Relaxed structures from a DFT study of PhSH adsorbed on amorphous SiO2 with 4.1 F per nm²

They can include metastable forms and reference structures, such as a clean host or a free molecule. Learned potentials proposed many of the starting structures, and made any amorphous part.

A slab (C6F6H12O54SSi29), relaxed in r2SCAN+rVV10 with the first 34 atoms held:
108
Lattice="12.0481 0 0 -0.1842 12.0409 0 0 0 31" pbc="T T F"
H 6.495 8.504 5
H 1.397 2.37 5.221
H 5.891 4.253 5.189
H 11.44 11.547 5.236
O 0.269 11.591 5.618
O 0.771 2.226 5.933
O 8.161 3.645 6.092
H 10.633 4.226 6.212
Si 6.606 3.958 6.436
Si 6.571 8.685 6.449
Si 0.771 0.764 6.654
O 7.192 10.182 6.744
H 2.94 4.14 6.884
Si 9.444 3.98 7.027
O 5.941 2.668 7.147
O 7.549 7.546 7.092
O 5.076 8.57 7.086
O 2.237 0.405 7.21
O 6.488 5.182 7.481
O 9.145 0.083 7.704
O 11.695 0.874 7.784
O 9.067 5.368 7.81
O 3.884 10.753 7.875
O 9.703 2.679 7.951
Si 7.654 6.183 7.968
Si 7.948 10.878 8
Si 3.326 0.06 8.346
Si 10.2 1.178 8.301
Si 4.285 9.267 8.312
O 8.806 9.659 8.647
O 2.967 8.441 8.835
O 6.863 11.426 9.101
O 5.329 9.28 9.562
O 2.308 11.819 9.685
Si 3.009 4.295 8.326
O 3.015 5.89 8.463
O 4.473 1.161 8.659
Si 5.356 2.516 8.659
O 4.376 3.744 8.991
O 1.792 3.581 9.121
O 7.314 6.452 9.524
Si 2.842 7.022 9.57
O 6.536 2.626 9.778
O 10.346 1.101 9.903
Si 9.18 9.485 10.226
O 1.389 6.795 10.258
O 11.738 3.281 10.546
O 10.656 10.031 10.514
Si 1.308 3.314 10.648
O 4.12 7.037 10.584
O 9.046 3.192 10.745
O 9.004 7.969 10.741
Si 7.1 11.503 10.709
Si 10.458 2.376 10.908
Si 4.965 8.396 10.92
Si 7.614 2.452 10.969
Si 7.663 7.085 10.96
Si 2.002 0.292 11.133
O 7.957 0.877 11.055
O 8.139 10.352 11.1
O 1.976 1.924 11.182
O 0.317 11.82 11.36
O 6.399 7.947 11.523
O 1.729 4.586 11.584
Si 1.193 6.117 11.727
O 5.845 11.375 11.73
Si 11.401 10.624 11.821
O 4.005 9.269 11.878
O 7.978 5.939 12.051
O 2.748 11.619 12.255
O 10.707 1.85 12.403
O 11.741 6.067 12.367
O 0.203 9.37 12.382
O 7.093 2.833 12.46
O 1.929 7.22 12.676
H 5.463 5.137 12.8
O 10.348 11.282 12.883
H 4.053 3.133 12.967
Si 3.36 10.288 12.961
Si 1.145 8.482 13.359
Si 5.891 11.409 13.373
Si 10.247 0.736 13.462
C 4.68 5.102 13.548
Si 8.576 5.691 13.517
C 3.891 3.967 13.642
F 9.216 4.25 13.561
O 8.722 1.084 13.85
Si 7.357 1.952 13.81
O 6.167 0.87 13.924
Si 11.329 6.477 13.897
O 9.739 6.738 13.905
O 2.278 9.502 13.883
F 7.121 10.558 13.86
O 4.546 10.756 13.942
H 5.094 7.066 14.325
C 4.469 6.183 14.396
O 0.111 7.777 14.404
S 1.866 2.452 14.619
C 2.863 3.906 14.586
F 7.452 5.785 14.595
F 11.11 0.887 14.768
F 11.643 5.278 14.868
F 7.284 2.912 15.041
C 3.461 6.114 15.349
C 2.658 4.984 15.448
H 0.936 2.905 15.473
H 3.293 6.945 16.025
H 1.874 4.941 16.194

A slab (C6F6H12O54SSi29), relaxed in r2SCAN+rVV10 with the first 34 atoms held:
108
Lattice="12.0481 0 0 -0.1842 12.0409 0 0 0 31" pbc="T T F"
H 6.495 8.504 5
H 1.397 2.37 5.221
H 5.891 4.253 5.189
H 11.44 11.547 5.236
O 0.269 11.591 5.618
O 0.771 2.226 5.933
O 8.161 3.645 6.092
H 10.633 4.226 6.212
Si 6.606 3.958 6.436
Si 6.571 8.685 6.449
Si 0.771 0.764 6.654
O 7.192 10.182 6.744
H 2.94 4.14 6.884
Si 9.444 3.98 7.027
O 5.941 2.668 7.147
O 7.549 7.546 7.092
O 5.076 8.57 7.086
O 2.237 0.405 7.21
O 6.488 5.182 7.481
O 9.145 0.083 7.704
O 11.695 0.874 7.784
O 9.067 5.368 7.81
O 3.884 10.753 7.875
O 9.703 2.679 7.951
Si 7.654 6.183 7.968
Si 7.948 10.878 8
Si 3.326 0.06 8.346
Si 10.2 1.178 8.301
Si 4.285 9.267 8.312
O 8.806 9.659 8.647
O 2.967 8.441 8.835
O 6.863 11.426 9.101
O 5.329 9.28 9.562
O 2.308 11.819 9.685
Si 3.014 4.299 8.328
O 3.019 5.894 8.471
O 4.472 1.162 8.659
Si 5.359 2.515 8.661
O 4.382 3.746 8.99
O 1.799 3.591 9.132
O 7.309 6.455 9.522
Si 2.841 7.025 9.579
O 6.533 2.618 9.79
O 10.354 1.104 9.902
Si 9.177 9.481 10.223
O 1.391 6.795 10.274
O 11.734 3.299 10.541
O 10.651 10.036 10.495
O 4.115 7.044 10.598
O 9.047 3.189 10.744
Si 1.304 3.326 10.655
O 9.001 7.965 10.742
Si 7.101 11.498 10.709
Si 10.463 2.38 10.904
Si 4.958 8.406 10.925
O 7.97 0.869 11.05
Si 7.621 2.442 10.975
Si 7.657 7.086 10.959
Si 2 0.297 11.13
O 8.134 10.342 11.101
O 1.948 1.926 11.191
O 0.322 11.807 11.355
O 6.393 7.95 11.527
O 1.721 4.589 11.608
Si 1.189 6.122 11.745
O 5.85 11.378 11.736
Si 11.402 10.611 11.804
O 3.99 9.294 11.86
O 7.967 5.935 12.046
O 0.192 9.342 12.342
O 2.756 11.651 12.259
O 10.729 1.846 12.394
O 11.733 6.078 12.381
O 7.118 2.809 12.475
H 4.454 2.666 12.739
O 1.925 7.222 12.698
O 10.359 11.269 12.874
H 5.314 4.952 13.033
Si 3.351 10.303 12.957
Si 1.132 8.493 13.355
Si 5.9 11.387 13.379
Si 10.281 0.727 13.455
C 3.997 3.316 13.477
F 9.258 4.237 13.516
Si 8.585 5.662 13.499
C 4.484 4.606 13.638
Si 7.391 1.927 13.825
O 6.212 0.837 13.95
O 8.76 1.065 13.858
Si 11.318 6.492 13.909
O 9.721 6.729 13.911
O 2.236 9.55 13.863
F 7.11 10.501 13.852
O 4.538 10.761 13.941
H 2.563 1.844 14.118
H 5.558 7.029 14.101
C 2.929 2.857 14.24
O 0.091 7.804 14.403
C 3.902 5.454 14.582
F 7.445 5.695 14.566
F 11.176 0.88 14.737
F 11.645 5.31 14.892
S 4.475 7.093 14.887
F 7.33 2.89 15.053
C 2.332 3.712 15.157
C 2.811 5.004 15.329
H 1.49 3.375 15.748
H 2.352 5.659 16.061

A slab (C6F6H12O54SSi29), relaxed in r2SCAN+rVV10 with the first 34 atoms held:
108
Lattice="12.0481 0 0 -0.1842 12.0409 0 0 0 31" pbc="T T F"
H 6.495 8.504 5
H 1.397 2.37 5.221
H 5.891 4.253 5.189
H 11.44 11.547 5.236
O 0.269 11.591 5.618
O 0.771 2.226 5.933
O 8.161 3.645 6.092
H 10.633 4.226 6.212
Si 6.606 3.958 6.436
Si 6.571 8.685 6.449
Si 0.771 0.764 6.654
O 7.192 10.182 6.744
H 2.94 4.14 6.884
Si 9.444 3.98 7.027
O 5.941 2.668 7.147
O 7.549 7.546 7.092
O 5.076 8.57 7.086
O 2.237 0.405 7.21
O 6.488 5.182 7.481
O 9.145 0.083 7.704
O 11.695 0.874 7.784
O 9.067 5.368 7.81
O 3.884 10.753 7.875
O 9.703 2.679 7.951
Si 7.654 6.183 7.968
Si 7.948 10.878 8
Si 3.326 0.06 8.346
Si 10.2 1.178 8.301
Si 4.285 9.267 8.312
O 8.806 9.659 8.647
O 2.967 8.441 8.835
O 6.863 11.426 9.101
O 5.329 9.28 9.562
O 2.308 11.819 9.685
Si 3.013 4.299 8.328
O 3.014 5.893 8.474
O 4.471 1.163 8.66
Si 5.358 2.515 8.661
O 4.381 3.747 8.99
O 1.799 3.587 9.132
O 7.311 6.454 9.522
Si 2.842 7.027 9.581
O 6.531 2.621 9.789
O 10.351 1.102 9.902
Si 9.179 9.48 10.222
O 1.392 6.801 10.276
O 11.733 3.294 10.541
O 10.655 10.032 10.492
O 4.117 7.042 10.598
O 9.046 3.189 10.742
Si 1.303 3.325 10.655
O 9.005 7.965 10.741
Si 7.103 11.496 10.709
Si 10.461 2.378 10.904
Si 4.96 8.406 10.927
Si 7.619 2.443 10.973
Si 7.658 7.088 10.96
Si 1.998 0.298 11.129
O 7.964 0.87 11.051
O 8.142 10.347 11.101
O 1.953 1.929 11.197
O 0.316 11.817 11.347
O 6.4 7.96 11.517
O 1.715 4.59 11.606
Si 1.186 6.123 11.744
O 5.851 11.368 11.734
O 3.976 9.302 11.84
Si 11.402 10.618 11.797
O 7.969 5.937 12.045
O 0.206 9.358 12.338
O 2.743 11.648 12.266
O 10.724 1.845 12.395
O 11.728 6.087 12.374
O 7.116 2.813 12.473
H 4.46 2.754 12.705
O 1.924 7.217 12.704
H 5.361 5.031 12.931
O 10.358 11.269 12.87
Si 3.35 10.299 12.95
Si 1.13 8.494 13.348
C 4.04 3.421 13.45
Si 5.9 11.383 13.377
Si 10.272 0.724 13.454
F 9.262 4.237 13.508
Si 8.578 5.66 13.5
C 4.551 4.706 13.572
Si 7.383 1.925 13.821
O 6.199 0.838 13.938
O 8.75 1.06 13.853
Si 11.313 6.496 13.904
O 9.716 6.724 13.918
O 2.251 9.53 13.87
F 7.114 10.51 13.859
O 4.538 10.752 13.937
H 2.599 1.988 14.154
C 2.991 2.994 14.253
O 0.083 7.813 14.396
C 4.014 5.58 14.52
F 7.443 5.672 14.569
F 11.162 0.876 14.74
S 4.745 7.177 14.687
F 11.663 5.316 14.883
F 7.321 2.881 15.054
C 2.439 3.873 15.175
C 2.946 5.159 15.314
H 3.752 7.734 15.398
H 1.608 3.561 15.796
H 2.519 5.83 16.051

A slab (C6F6H12O54SSi29), relaxed in r2SCAN+rVV10 with the first 34 atoms held:
108
Lattice="12.0481 0 0 -0.1842 12.0409 0 0 0 31" pbc="T T F"
H 6.495 8.504 5
H 1.397 2.37 5.221
H 5.891 4.253 5.189
H 11.44 11.547 5.236
O 0.269 11.591 5.618
O 0.771 2.226 5.933
O 8.161 3.645 6.092
H 10.633 4.226 6.212
Si 6.606 3.958 6.436
Si 6.571 8.685 6.449
Si 0.771 0.764 6.654
O 7.192 10.182 6.744
H 2.94 4.14 6.884
Si 9.444 3.98 7.027
O 5.941 2.668 7.147
O 7.549 7.546 7.092
O 5.076 8.57 7.086
O 2.237 0.405 7.21
O 6.488 5.182 7.481
O 9.145 0.083 7.704
O 11.695 0.874 7.784
O 9.067 5.368 7.81
O 3.884 10.753 7.875
O 9.703 2.679 7.951
Si 7.654 6.183 7.968
Si 7.948 10.878 8
Si 3.326 0.06 8.346
Si 10.2 1.178 8.301
Si 4.285 9.267 8.312
O 8.806 9.659 8.647
O 2.967 8.441 8.835
O 6.863 11.426 9.101
O 5.329 9.28 9.562
O 2.308 11.819 9.685
Si 3.017 4.301 8.329
O 3.022 5.896 8.47
O 4.471 1.163 8.659
Si 5.359 2.514 8.662
O 4.385 3.747 8.99
O 1.803 3.599 9.139
O 7.305 6.454 9.52
Si 2.842 7.026 9.579
O 6.53 2.613 9.793
O 10.349 1.099 9.901
Si 9.176 9.478 10.224
O 1.392 6.8 10.272
O 11.728 3.293 10.527
O 10.651 10.028 10.504
O 4.117 7.044 10.596
O 9.046 3.189 10.735
Si 1.296 3.329 10.657
O 9.002 7.961 10.739
Si 7.101 11.496 10.709
Si 10.459 2.378 10.9
Si 4.964 8.404 10.924
Si 7.625 2.436 10.973
Si 7.659 7.08 10.959
Si 1.991 0.299 11.126
O 7.975 0.863 11.05
O 8.131 10.337 11.101
O 1.942 1.929 11.192
O 0.307 11.825 11.342
O 6.397 7.945 11.526
O 1.682 4.594 11.618
Si 1.164 6.133 11.742
O 5.846 11.379 11.732
Si 11.402 10.622 11.805
O 4.002 9.278 11.88
O 7.975 5.924 12.036
H 5.339 4.772 12.275
O 0.223 9.379 12.349
O 2.738 11.638 12.256
O 10.718 1.856 12.395
O 11.697 6.113 12.352
H 4.4 2.49 12.523
O 7.134 2.802 12.474
O 1.902 7.221 12.708
O 10.355 11.279 12.873
Si 3.349 10.301 12.959
C 4.626 4.558 13.062
C 4.098 3.28 13.199
Si 1.126 8.499 13.373
Si 5.899 11.39 13.376
Si 10.278 0.735 13.459
Si 8.533 5.676 13.518
F 9.185 4.242 13.582
Si 7.389 1.93 13.83
H 4.657 6.567 13.816
F 7.109 10.503 13.845
O 6.213 0.837 13.948
O 8.761 1.074 13.879
C 4.24 5.572 13.924
Si 11.289 6.511 13.888
O 9.691 6.719 13.932
O 2.261 9.526 13.88
O 4.534 10.772 13.939
C 3.17 3.024 14.2
H 2.75 2.031 14.313
O 0.031 7.839 14.383
F 7.367 5.771 14.551
F 11.184 0.886 14.734
F 11.681 5.324 14.846
C 3.314 5.313 14.935
F 7.3 2.891 15.059
C 2.774 4.032 15.068
H 2.051 3.823 15.847
S 2.895 6.647 16.008
H 1.874 6.038 16.631
